Relaxed structures: Pn-3m Cu2O(111) on P-3m1 Ba5Nb4O15(0001)

1 cell of Cu2O(111) on 1 of Ba5Nb4O15(0001), with [01-1] along [11-20]; the film is strained by −3.5% and −3.5% in the plane and +5.9% along its normal. The learned potential PET-MAD placed the film on the substrate, for up to three pairs of terminations. DFT then relaxed up to 6 Å on each side of the interface, with the rest of the substrate held and the rest of the film rigid, and the same atoms of each slab alone.

The strained slab of Pn-3m Cu2O(111) alone (36 Cu and 18 O atoms), relaxed in r2SCAN+rVV10:
54
Lattice="5.789 0 0 -2.8945 5.0134 0 0 0 35.84" pbc="T T F"
O -0.409 4.926 6.828
Cu 2.507 1.542 7.593
Cu -1.761 4.04 7.623
Cu 1.03 4.188 7.628
Cu -0.887 1.603 7.764
O 2.494 3.257 8.263
O 0.009 1.528 9.427
Cu 2.751 3.22 10.111
Cu 1.423 0.668 10.177
Cu 4.363 0.715 10.236
Cu -0.046 3.179 10.205
O -0.008 4.869 10.901
O 2.886 3.191 11.96
Cu 1.436 2.356 12.725
Cu 4.332 2.358 12.727
Cu -0.01 4.862 12.726
Cu 2.886 4.864 12.723
O -0.01 1.521 13.474
O -0.01 4.863 14.57
Cu -0.01 1.519 15.318
Cu 2.886 1.522 15.315
Cu -1.458 4.027 15.317
Cu 1.437 4.029 15.319
O 2.884 3.192 16.066
O -0.01 1.521 17.162
Cu 1.437 0.687 17.911
Cu 4.33 0.685 17.909
Cu -0.008 3.193 17.907
Cu 2.884 3.19 17.91
O -0.01 4.863 18.658
O 2.884 3.192 19.754
Cu 1.436 2.356 20.501
Cu 4.332 2.358 20.503
Cu -0.01 4.862 20.502
Cu 2.886 4.864 20.499
O -0.01 1.521 21.25
O -0.01 4.863 22.346
Cu -0.01 1.519 23.094
Cu 2.886 1.522 23.091
Cu -1.458 4.027 23.093
Cu 1.437 4.029 23.095
O 2.884 3.192 23.842
O -0.011 1.518 24.912
Cu 1.445 0.675 25.62
Cu 4.322 0.673 25.619
Cu -0.009 3.2 25.62
Cu 2.89 3.193 25.692
O -0.012 4.86 26.364
O 2.887 3.186 27.542
Cu 1.392 2.324 28.201
Cu 4.38 2.326 28.205
Cu 2.885 4.909 28.203
Cu 0.001 4.862 28.252
O -0.007 1.514 29
